Relaxed point defects in Hg3SeS2 (C2)

Each is one defect in a periodic cell, named by the atoms that it adds and removes. Nearby atoms may have rearranged, and its site needn't be the most stable one. Unless it was free, the lattice is the bulk crystal's, which may come from another functional.

Se in place of one Hg atom (Hg23S16Se9, charge +2), relaxed in r2SCAN+rVV10:
48
Lattice="7.323 -8.3954 -0.0241 -7.323 -8.3954 0.0241 -7.2752 0 -9.5902" pbc="T T T"
Se -7.235 -10.418 -9.573
Se -3.695 -12.816 -9.301
Se -5.509 -13.611 -7.96
Hg -8.472 -11.939 -7.968
Hg -11.987 -10.033 -8.03
Hg -1.117 -7.839 -8.005
Hg -4.703 -9.812 -7.884
Hg -8.362 -7.767 -7.909
Hg -4.698 -5.705 -7.925
Hg -8.186 -3.61 -7.825
S -5.263 -15.45 -6.72
S -1.744 -9.482 -6.356
S -5.441 -7.399 -6.376
S -1.777 -5.265 -6.405
S -5.407 -3.175 -6.365
S -9.173 -9.422 -6.338
S -8.987 -5.28 -6.3
S -5.3 -11.527 -6.243
Hg -3.535 -15.637 -4.984
Hg -3.443 -11.693 -4.761
Hg -7.388 -9.513 -4.774
Hg 0.097 -9.506 -4.844
Hg -3.612 -7.541 -4.837
Hg -0.058 -5.337 -4.759
Hg -7.229 -5.465 -4.688
Hg -3.668 -3.353 -4.733
S 1.933 -9.327 -3.353
S -5.531 -9.593 -3.306
S 1.787 -5.295 -3.254
S -1.887 -15.779 -3.237
S -1.848 -7.436 -3.238
S -1.706 -11.608 -3.148
S -5.43 -5.306 -3.118
S -1.968 -3.356 -3.037
Hg -2.664 -14.067 -1.742
Hg 1.054 -11.976 -1.682
Hg -2.484 -9.861 -1.674
Hg 1.086 -7.737 -1.737
Hg 1.056 -3.585 -1.705
Hg 4.647 -9.979 -1.602
Hg -5.973 -7.89 -1.641
Hg -2.53 -5.765 -1.583
Se 0.038 -14.765 -0.099
Se -3.684 -12.569 -0.003
Se -3.677 -8.377 -0.02
Se 3.657 -8.317 -0.016
Se -0.074 -6.246 -0.049
Se -0.042 -2.072 -0.007

Se in place of one Hg atom (Hg23S16Se9, charge +1, atomic moments summing to 0.7 μB), relaxed in r2SCAN+rVV10:
48
Lattice="7.323 -8.3954 -0.0241 -7.323 -8.3954 0.0241 -7.2752 0 -9.5902" pbc="T T T"
Se -3.525 -8.297 -9.589
Se -7.314 -2.023 -9.583
Se -6.986 -14.673 -9.479
Se -5.113 -14.082 -8.075
Hg -8.342 -11.967 -7.957
Hg -4.755 -1.485 -7.95
Hg -4.638 -9.802 -7.893
Hg -8.388 -7.75 -7.893
Hg -1.137 -7.74 -7.913
Hg -4.727 -5.658 -7.944
Hg -8.353 -3.585 -7.899
S -5.427 -7.359 -6.375
S -9.146 -5.275 -6.377
S -1.734 -5.285 -6.432
S -5.425 -3.195 -6.363
S -5.539 -15.896 -6.322
S -5.373 -11.477 -6.322
S -9.135 -9.45 -6.349
S -1.727 -9.482 -6.324
Hg -3.632 -15.907 -4.848
Hg -3.57 -11.581 -4.771
Hg -7.318 -9.597 -4.813
Hg 0.121 -9.549 -4.792
Hg -3.609 -7.507 -4.821
Hg -7.347 -5.452 -4.793
Hg 0.058 -5.433 -4.842
Hg -3.623 -3.298 -4.803
S -5.496 -9.571 -3.28
S -1.838 -15.748 -3.232
S -1.791 -11.586 -3.188
S 1.884 -9.468 -3.159
S -1.841 -7.395 -3.215
S -5.556 -5.333 -3.195
S 1.801 -5.297 -3.205
S -1.853 -3.215 -3.204
Hg -2.705 -14.028 -1.793
Hg 1.068 -11.924 -1.741
Hg -5.953 -7.799 -1.691
Hg 1.061 -7.752 -1.667
Hg -2.606 -5.701 -1.656
Hg 1.051 -3.57 -1.674
Hg -2.483 -9.88 -1.611
Hg -2.581 -1.559 -1.605
Se 3.533 -12.574 -0.037
Se -3.676 -12.535 -0.019
Se 0.02 -10.401 0
Se -3.685 -8.341 -0.006
Se -0.059 -6.224 -0.005

Hg in place of one S atom (Hg25S15Se8, charge +2), relaxed in r2SCAN+rVV10:
48
Lattice="7.323 -8.3954 -0.0241 -7.323 -8.3954 0.0241 -7.2752 0 -9.5902" pbc="T T T"
Se -11.011 -8.31 -9.558
Se -7.324 -6.22 -9.566
Se -7.247 -14.642 -9.517
Hg -5.259 -13.465 -8.149
Hg -4.713 -1.639 -8.061
Hg -8.466 -11.983 -8.03
Hg -4.761 -5.756 -7.966
Hg -4.798 -9.761 -7.932
Hg -1.129 -7.801 -7.95
Hg -8.486 -7.664 -7.851
Hg -8.371 -3.642 -7.943
Hg -5.334 -15.736 -6.369
S -5.46 -11.552 -6.366
S -1.82 -9.474 -6.38
S -1.806 -5.232 -6.396
S -9.197 -9.382 -6.274
S -5.457 -7.407 -6.342
S -9.156 -5.267 -6.33
S -5.465 -3.16 -6.347
Hg -3.56 -11.78 -4.871
Hg 0.018 -9.656 -4.864
Hg -3.626 -7.536 -4.799
Hg -7.332 -5.41 -4.77
Hg -3.625 -3.39 -4.821
Hg -7.337 -9.562 -4.731
Hg -0.08 -5.289 -4.747
Hg 3.881 -8.331 -4.369
S 1.841 -9.4 -3.284
S 1.809 -5.322 -3.283
S -1.796 -3.174 -3.277
S -1.813 -11.513 -3.233
S -5.488 -9.521 -3.215
S -1.831 -7.398 -3.219
S -5.521 -5.275 -3.186
S -1.59 -15.675 -3.11
Hg -2.608 -14.039 -1.693
Hg 1.014 -12.008 -1.658
Hg -2.578 -9.796 -1.689
Hg 1.135 -7.681 -1.661
Hg -2.577 -5.714 -1.665
Hg 1.129 -3.556 -1.734
Hg -6.121 -7.76 -1.645
Hg -2.48 -1.605 -1.522
Se 3.655 -8.306 -0.063
Se -3.556 -4.023 -0.099
Se -0.051 -10.382 -0.04
Se 3.594 -4.162 -0.019
Se -0.006 -2.065 -0.011

Hg in place of one S atom (Hg25S15Se8, charge -2), relaxed in r2SCAN+rVV10:
48
Lattice="7.323 -8.3954 -0.0241 -7.323 -8.3954 0.0241 -7.2752 0 -9.5902" pbc="T T T"
Se -7.266 -14.509 -9.498
Hg -12.066 -9.927 -8.044
Hg -8.418 -7.793 -7.963
Hg -4.753 -5.748 -7.969
Hg -8.449 -3.549 -7.964
Hg -4.407 -14.201 -7.927
Hg -8.408 -11.958 -7.887
Hg -4.729 -9.894 -7.948
Hg -0.966 -7.732 -7.802
S -5.481 -11.563 -6.353
S -9.053 -9.489 -6.381
S -1.967 -9.528 -6.396
S -9.125 -5.239 -6.353
S -5.491 -3.109 -6.399
Hg 1.481 -7.556 -6.253
S -5.51 -7.364 -6.35
S -1.885 -5.243 -6.344
Hg -3.657 -3.194 -4.858
Hg -3.657 -11.773 -4.794
Hg -7.201 -9.698 -4.827
Hg -0.093 -9.616 -4.819
Hg -3.698 -7.53 -4.775
Hg -7.308 -5.365 -4.77
Hg -3.529 -15.825 -4.724
Hg -0.11 -5.359 -4.724
S -1.785 -3.105 -3.373
S -1.86 -11.665 -3.198
S 1.699 -9.63 -3.171
S -5.435 -9.495 -3.176
S -1.88 -7.364 -3.211
S -5.442 -5.27 -3.245
S 1.766 -5.314 -3.236
S -8.783 -7.452 -3.004
Hg 1.193 -11.944 -1.651
Hg -2.621 -9.914 -1.653
Hg -6.345 -7.681 -1.722
Hg -2.59 -5.568 -1.73
Hg 1.107 -3.578 -1.661
Hg -2.502 -1.42 -1.69
Hg 1.107 -7.86 -1.608
Hg -2.319 -14.115 -1.529
Se 3.675 -12.272 -0.235
Se -0.072 -10.438 -0.007
Se -3.719 -8.274 -0.018
Se 3.582 -8.297 -0.025
Se -0.082 -6.229 -0.045
Se 3.572 -4.183 -0.047
Se -0.051 -1.989 -0.044

Hg in place of one S atom (Hg25S15Se8, charge -4), relaxed in r2SCAN+rVV10:
48
Lattice="7.323 -8.3954 -0.0241 -7.323 -8.3954 0.0241 -7.2752 0 -9.5902" pbc="T T T"
Se -7.297 -10.412 -9.581
Se -7.232 -14.507 -9.439
Hg -8.444 -7.847 -8.038
Hg -8.441 -3.55 -7.988
Hg -4.393 -14.139 -7.931
Hg -8.524 -11.918 -7.941
Hg -4.77 -9.881 -7.945
Hg -1.042 -7.64 -7.78
Hg -4.727 -5.587 -7.842
Hg -5.164 -1.121 -7.804
S -2.068 -5.207 -6.454
S -9.075 -9.499 -6.395
S -1.919 -9.491 -6.402
S -5.518 -7.419 -6.396
S -9.097 -5.233 -6.364
S -5.482 -11.564 -6.325
S -5.605 -3.447 -6.298
Hg 1.598 -7.43 -6.19
Hg -0.01 -9.601 -4.88
Hg -3.67 -3.33 -4.89
Hg -3.675 -11.843 -4.75
Hg -7.225 -9.801 -4.828
Hg -3.731 -7.561 -4.793
Hg -0.131 -5.849 -4.833
Hg -7.192 -5.289 -4.846
Hg -3.404 -15.811 -4.714
S -1.771 -3.148 -3.437
S -1.856 -7.343 -3.298
S -1.801 -11.703 -3.232
S 1.731 -9.607 -3.185
S -5.437 -9.495 -3.192
S 1.774 -5.228 -3.153
S -5.461 -5.375 -3.125
S -1.458 -15.88 -2.919
Hg -2.548 -9.884 -1.769
Hg -2.506 -1.46 -1.759
Hg 1.225 -11.907 -1.668
Hg -6.258 -7.669 -1.669
Hg 1.267 -7.651 -1.735
Hg 1.138 -3.519 -1.597
Hg -2.37 -14.139 -1.475
Hg -2.645 -5.788 -1.522
Se 3.69 -12.236 -0.242
Se -3.603 -8.235 -0.182
Se 3.567 -8.317 -0.062
Se -0.136 -1.942 -0.075
Se -3.72 -12.5 -0.028
Se -0.068 -6.212 -0.044

Hg in place of one S atom (Hg25S15Se8, charge +1, atomic moments summing to 0.6 μB), relaxed in r2SCAN+rVV10:
48
Lattice="7.323 -8.3954 -0.0241 -7.323 -8.3954 0.0241 -7.2752 0 -9.5902" pbc="T T T"
Se -7.312 -14.598 -9.582
Se -11.035 -8.289 -9.558
Se -7.348 -6.219 -9.581
Hg -5.075 -13.663 -8.117
Hg -4.729 -1.61 -8.051
Hg -1.084 -7.787 -7.98
Hg -4.755 -5.727 -7.967
Hg -8.406 -11.959 -7.947
Hg -4.774 -9.77 -7.94
Hg -8.444 -7.732 -7.886
Hg -8.407 -3.646 -7.939
S -5.469 -11.503 -6.368
S -1.776 -9.44 -6.378
S -1.806 -5.247 -6.384
S -5.479 -3.151 -6.356
Hg -5.214 -15.698 -6.334
S -9.11 -9.46 -6.328
S -5.46 -7.377 -6.35
S -9.202 -5.275 -6.34
Hg -3.604 -11.712 -4.846
Hg -7.268 -9.638 -4.779
Hg 0.008 -9.644 -4.8
Hg -3.642 -7.504 -4.795
Hg -7.377 -5.421 -4.784
Hg -3.636 -3.34 -4.834
Hg -0.072 -5.308 -4.749
Hg -3.498 -16.567 -4.407
S 1.807 -5.348 -3.28
S -1.801 -3.17 -3.297
S -1.844 -11.527 -3.218
S -5.48 -9.521 -3.184
S 1.788 -9.514 -3.173
S -1.86 -7.385 -3.199
S -5.544 -5.283 -3.231
S -1.587 -15.757 -3.075
Hg -2.54 -14.059 -1.654
Hg 1.061 -11.978 -1.679
Hg -2.588 -9.809 -1.653
Hg -6.216 -7.747 -1.672
Hg -2.6 -5.665 -1.675
Hg 1.153 -3.58 -1.715
Hg 1.091 -7.745 -1.634
Hg -2.471 -1.554 -1.573
Se 3.687 -12.352 -0.182
Se 3.657 -8.298 -0.054
Se -0.06 -10.404 -0.03
Se 3.589 -4.15 -0.035
Se -0.028 -2.085 -0.013

Hg in place of one S atom (Hg25S15Se8, charge -1, atomic moments summing to 0.6 μB), relaxed in r2SCAN+rVV10:
48
Lattice="7.323 -8.3954 -0.0241 -7.323 -8.3954 0.0241 -7.2752 0 -9.5902" pbc="T T T"
Se -7.295 -14.551 -9.556
Se -7.344 -10.432 -9.588
Se -3.648 -8.295 -9.591
Hg -4.541 -14.091 -7.979
Hg -12.06 -9.947 -8.043
Hg -8.427 -7.769 -7.962
Hg -4.755 -5.736 -7.967
Hg -8.455 -3.584 -7.955
Hg -8.381 -11.965 -7.891
Hg -4.733 -9.863 -7.936
Hg -1.003 -7.756 -7.888
S -9.07 -9.456 -6.372
S -1.859 -9.485 -6.381
S -1.848 -5.259 -6.374
S -5.484 -3.108 -6.375
S -5.485 -11.52 -6.337
Hg 1.574 -7.51 -6.272
S -5.502 -7.353 -6.344
S -9.175 -5.249 -6.341
Hg -3.634 -3.22 -4.862
Hg -3.642 -11.751 -4.801
Hg -7.202 -9.696 -4.839
Hg -0.028 -9.61 -4.786
Hg -3.692 -7.496 -4.774
Hg -7.347 -5.377 -4.78
Hg -3.531 -16.136 -4.661
Hg -0.098 -5.352 -4.734
S -1.766 -3.116 -3.374
S 1.792 -5.332 -3.265
S -1.85 -11.602 -3.203
S -5.455 -9.481 -3.169
S -1.875 -7.354 -3.214
S -5.501 -5.281 -3.24
S -1.588 -15.819 -3.056
S 1.754 -9.611 -3.126
Hg 1.16 -11.948 -1.657
Hg -6.308 -7.704 -1.703
Hg -2.589 -5.573 -1.73
Hg 1.141 -3.586 -1.689
Hg -2.624 -9.878 -1.649
Hg 1.114 -7.835 -1.594
Hg -2.499 -1.479 -1.646
Hg -2.405 -14.097 -1.548
Se 3.671 -12.275 -0.243
Se -3.734 -8.265 -0.004
Se -0.074 -6.218 -0.039
Se 3.575 -4.157 -0.033
Se -0.036 -2.043 -0.035

Hg in place of one S atom (Hg25S15Se8, charge -3, atomic moments summing to 0.6 μB), loosely relaxed in r2SCAN+rVV10:
48
Lattice="7.323 -8.3954 -0.0241 -7.323 -8.3954 0.0241 -7.2752 0 -9.5902" pbc="T T T"
Se -7.258 -14.51 -9.474
Hg -4.743 -9.877 -7.965
Hg -8.464 -7.804 -8.008
Hg -8.436 -3.575 -7.993
Hg -4.419 -14.157 -7.886
Hg -8.47 -11.922 -7.907
Hg -1.026 -7.722 -7.852
Hg -4.762 -5.639 -7.913
Hg -5.085 -1.204 -7.855
S -9.118 -9.46 -6.388
S -1.921 -9.516 -6.406
S -5.478 -7.4 -6.381
S -9.06 -5.252 -6.353
S -1.917 -5.239 -6.396
S -5.481 -11.533 -6.342
S -5.555 -3.371 -6.339
Hg 1.533 -7.495 -6.194
Hg -3.669 -3.284 -4.88
Hg -3.661 -11.789 -4.789
Hg -7.261 -9.678 -4.827
Hg -0.046 -9.671 -4.839
Hg -3.679 -7.534 -4.792
Hg -0.061 -5.518 -4.787
Hg -7.215 -5.347 -4.801
Hg -3.502 -15.769 -4.657
S -1.781 -3.138 -3.419
S -1.826 -7.355 -3.27
S -1.832 -11.679 -3.228
S 1.72 -9.67 -3.166
S -5.466 -9.495 -3.196
S 1.784 -5.281 -3.176
S -5.446 -5.365 -3.148
S -1.466 -15.858 -2.967
Hg -2.524 -1.441 -1.763
Hg -2.574 -9.895 -1.724
Hg 1.157 -7.815 -1.661
Hg -6.237 -7.671 -1.661
Hg 1.202 -11.965 -1.632
Hg -2.588 -5.682 -1.639
Hg 1.107 -3.539 -1.643
Hg -2.362 -14.123 -1.51
Se 3.701 -12.268 -0.244
Se -3.645 -8.255 -0.137
Se 3.585 -8.303 -0.06
Se -0.123 -1.969 -0.076
Se -3.738 -12.52 -0.031
Se -0.05 -10.434 -0.001
Se -0.052 -6.23 -0.048

Hg in place of one Se atom (Hg25S16Se7, charge +2), relaxed in r2SCAN+rVV10:
48
Lattice="7.323 -8.3954 -0.0241 -7.323 -8.3954 0.0241 -7.2752 0 -9.5902" pbc="T T T"
Se -10.959 -12.517 -9.567
Se -3.606 -8.279 -9.591
Se -7.319 -1.964 -9.579
Hg -8.452 -11.903 -7.989
Hg -4.708 -9.9 -7.975
Hg -4.89 -1.44 -7.998
Hg -8.348 -7.748 -7.875
Hg -4.789 -5.623 -7.908
Hg -8.346 -3.559 -7.913
Hg -4.578 -14.036 -7.815
Hg -1.734 -7.55 -7.684
S -5.442 -15.762 -6.351
S -5.423 -11.594 -6.414
S -9.128 -9.493 -6.394
S -9.104 -5.299 -6.411
S -1.687 -5.285 -6.441
S -5.435 -3.159 -6.351
S -1.784 -9.608 -6.312
S -5.441 -7.356 -6.339
Hg 0.142 -5.473 -4.87
Hg -3.635 -15.925 -4.762
Hg -3.628 -11.591 -4.814
Hg -7.324 -9.645 -4.836
Hg 0.048 -9.641 -4.776
Hg -3.598 -7.55 -4.819
Hg -7.362 -5.512 -4.778
Hg -3.653 -3.151 -4.772
S -5.529 -9.687 -3.283
S -1.821 -15.754 -3.187
S -1.851 -11.606 -3.204
S 1.854 -9.506 -3.193
S -1.82 -7.397 -3.223
S -5.559 -5.305 -3.173
S 1.802 -5.299 -3.152
S -1.862 -3.183 -3.204
Hg -5.519 -7.578 -2
Hg -2.699 -13.981 -1.784
Hg 1.046 -7.747 -1.73
Hg -2.482 -5.644 -1.658
Hg 1.084 -11.972 -1.622
Hg -2.513 -9.858 -1.643
Hg 1.043 -3.546 -1.646
Hg -2.477 -1.445 -1.621
Se 3.587 -12.548 -0.05
Hg 0.029 -14.779 -0.014
Se -0.048 -10.377 -0.048
Se -3.757 -8.288 -0.041
Se -0.037 -6.246 -0.015

Hg in place of one Se atom (Hg25S16Se7, charge -2), loosely relaxed in r2SCAN+rVV10:
48
Lattice="7.323 -8.3954 -0.0241 -7.323 -8.3954 0.0241 -7.2752 0 -9.5902" pbc="T T T"
Se -10.89 -8.3 -9.564
Se -7.328 -10.243 -9.544
Hg -8.397 -11.97 -7.972
Hg -4.756 -9.91 -8.043
Hg -8.353 -7.833 -7.96
Hg -4.649 -14.077 -7.896
Hg -12.018 -9.833 -7.942
Hg -0.913 -7.822 -7.9
Hg -4.724 -5.704 -7.94
Hg -8.363 -3.583 -7.946
S -5.419 -11.663 -6.513
S -5.439 -7.398 -6.382
S -9.091 -5.275 -6.359
S -5.463 -3.079 -6.403
S -5.454 -15.738 -6.346
S -1.9 -5.126 -6.27
S -1.928 -9.636 -6.218
S -9.091 -9.381 -6.222
Hg -3.6 -11.564 -4.849
Hg -7.2 -9.655 -4.79
Hg -0.032 -9.664 -4.76
Hg -3.64 -7.567 -4.789
Hg -7.253 -5.392 -4.827
Hg 0.001 -5.358 -4.842
Hg -3.645 -3.313 -4.801
Hg -3.651 -15.853 -4.743
S -5.296 -9.774 -3.37
S -5.392 -5.165 -3.373
S -1.832 -15.771 -3.175
S 1.803 -9.491 -3.233
S -1.832 -7.428 -3.206
S 1.788 -5.328 -3.25
S -1.858 -3.165 -3.159
S -1.833 -11.7 -3.117
Hg -2.584 -13.991 -1.704
Hg 4.779 -9.817 -1.659
Hg -6.223 -7.768 -1.687
Hg 1.147 -7.733 -1.663
Hg -2.566 -5.685 -1.695
Hg 1.056 -3.547 -1.719
Hg 0.922 -12.111 -1.601
Hg -2.491 -9.903 -1.598
Se 3.572 -12.562 -0.081
Hg -0.123 -14.265 -0.044
Se 3.603 -8.272 -0.04
Se -0.051 -6.179 -0.023
Se 3.553 -4.119 -0.021
Se -0.059 -1.995 -0.024

Hg in place of one Se atom (Hg25S16Se7, charge -4), relaxed in r2SCAN+rVV10:
48
Lattice="7.323 -8.3954 -0.0241 -7.323 -8.3954 0.0241 -7.2752 0 -9.5902" pbc="T T T"
Hg -7.272 -14.222 -9.557
Se -10.929 -8.252 -9.563
Se -7.31 -6.161 -9.588
Se -3.828 -3.865 -9.416
Hg -4.79 -9.896 -8.099
Hg -8.468 -12.024 -8.018
Hg -12.04 -9.919 -7.966
Hg -0.946 -7.869 -7.963
Hg -8.446 -7.835 -8.028
Hg -8.422 -3.602 -7.978
Hg -5.023 -13.895 -7.936
Hg -4.744 -5.633 -7.904
S -5.43 -11.589 -6.477
S -9.086 -9.599 -6.473
S -5.444 -7.355 -6.352
S -5.49 -15.732 -6.295
S -9.089 -5.305 -6.347
S -1.957 -9.615 -6.184
S -1.9 -5.176 -6.228
S -5.575 -3.015 -6.23
Hg -3.594 -16.009 -4.857
Hg -3.624 -11.524 -4.826
Hg -7.326 -9.618 -4.761
Hg -3.574 -7.635 -4.839
Hg 0.032 -5.464 -4.81
Hg -7.251 -5.389 -4.816
Hg -3.646 -3.377 -4.794
Hg -0.038 -9.725 -4.743
S -5.346 -9.729 -3.368
S -8.983 -7.712 -3.444
S -5.404 -5.202 -3.302
S 1.812 -9.494 -3.21
S -1.808 -7.407 -3.193
S 1.853 -5.334 -3.224
S -1.822 -3.191 -3.19
S -1.867 -11.639 -3.133
Hg 4.882 -9.701 -1.727
Hg -2.514 -5.621 -1.7
Hg 1.135 -3.514 -1.703
Hg 1.088 -11.981 -1.647
Hg -2.579 -9.891 -1.599
Hg -6.333 -7.81 -1.634
Hg 1.213 -7.697 -1.649
Hg -2.274 -14.134 -1.498
Se 3.705 -12.481 -0.046
Se -0.047 -10.303 -0.036
Se 3.598 -8.217 -0.043
Se -0.088 -1.954 -0.029

Hg in place of one Se atom (Hg25S16Se7, charge +1, atomic moments summing to 0.6 μB), relaxed in r2SCAN+rVV10:
48
Lattice="7.323 -8.3954 -0.0241 -7.323 -8.3954 0.0241 -7.2752 0 -9.5902" pbc="T T T"
Se -10.95 -12.533 -9.564
Hg -4.739 -9.919 -7.989
Hg -4.824 -1.423 -7.997
Hg -8.426 -11.965 -7.934
Hg -8.363 -7.752 -7.906
Hg -4.743 -5.663 -7.921
Hg -8.352 -3.498 -7.921
Hg -4.594 -14.057 -7.832
Hg -1.442 -7.625 -7.674
S -5.44 -11.613 -6.422
S -9.115 -9.457 -6.369
S -9.099 -5.25 -6.42
S -5.426 -3.124 -6.375
S -5.462 -15.74 -6.337
S -5.439 -7.356 -6.346
S -1.78 -5.202 -6.305
S -1.864 -9.604 -6.237
Hg -3.641 -15.907 -4.766
Hg -3.639 -11.627 -4.82
Hg 0.013 -9.662 -4.752
Hg -7.29 -9.622 -4.838
Hg -3.596 -7.552 -4.82
Hg -7.304 -5.426 -4.845
Hg 0.076 -5.397 -4.79
Hg -3.62 -3.217 -4.802
S -5.452 -9.657 -3.33
S -5.479 -5.216 -3.289
S -1.814 -15.741 -3.207
S -1.867 -11.634 -3.188
S 1.834 -9.493 -3.202
S -1.818 -7.398 -3.218
S -1.849 -3.165 -3.186
S 1.807 -5.271 -3.14
Hg -5.709 -7.578 -1.993
Hg -2.689 -14.009 -1.763
Hg 1.077 -11.992 -1.673
Hg 4.763 -9.851 -1.653
Hg 1.084 -7.761 -1.675
Hg -2.499 -5.658 -1.657
Hg -2.527 -9.873 -1.648
Hg 1.056 -3.503 -1.64
Hg -0.018 -14.968 -0.071
Se 3.577 -12.559 -0.05
Se -0.067 -10.457 -0.04
Se -3.705 -8.291 -0.039
Se 3.604 -8.304 -0.014
Se -0.043 -6.223 -0.016
Se -0.044 -1.911 0

Hg in place of one Se atom (Hg25S16Se7, charge -3, atomic moments summing to 0.6 μB), loosely relaxed in r2SCAN+rVV10:
48
Lattice="7.323 -8.3954 -0.0241 -7.323 -8.3954 0.0241 -7.2752 0 -9.5902" pbc="T T T"
Hg -7.287 -14.244 -9.506
Se -10.9 -8.299 -9.546
Se -3.795 -3.983 -9.511
Hg -4.767 -9.891 -8.087
Hg -4.814 -14.03 -7.956
Hg -8.46 -11.948 -7.959
Hg -12.047 -9.908 -7.966
Hg -8.387 -7.832 -7.998
Hg -8.392 -3.6 -7.956
Hg -0.944 -7.85 -7.902
Hg -4.737 -5.662 -7.921
S -5.438 -11.63 -6.539
S -9.086 -9.485 -6.355
S -5.446 -7.38 -6.375
S -9.108 -5.3 -6.364
S -5.469 -15.726 -6.314
S -5.541 -3.042 -6.294
S -1.959 -9.635 -6.204
S -1.887 -5.137 -6.243
Hg -3.66 -11.562 -4.854
Hg -3.626 -15.904 -4.786
Hg -0.047 -9.692 -4.76
Hg -7.266 -9.639 -4.779
Hg -3.619 -7.602 -4.817
Hg -7.285 -5.419 -4.815
Hg 0.037 -5.38 -4.821
Hg -3.663 -3.325 -4.781
S -5.335 -9.772 -3.379
S -9.077 -7.558 -3.288
S -5.419 -5.2 -3.342
S -1.886 -11.672 -3.16
S 1.788 -9.5 -3.221
S -1.829 -7.424 -3.207
S 1.839 -5.329 -3.229
S -1.848 -3.186 -3.176
Hg 4.831 -9.738 -1.717
Hg 1.183 -7.707 -1.671
Hg -2.546 -5.662 -1.704
Hg 1.131 -3.52 -1.701
Hg -2.202 -13.978 -1.561
Hg 1.009 -12.077 -1.613
Hg -2.543 -9.894 -1.622
Hg -6.263 -7.776 -1.634
Se 3.645 -12.522 -0.072
Se 3.602 -8.23 -0.059
Se -0.064 -10.305 -0.015
Se -0.045 -6.174 -0.023
Se -0.089 -1.984 -0.026
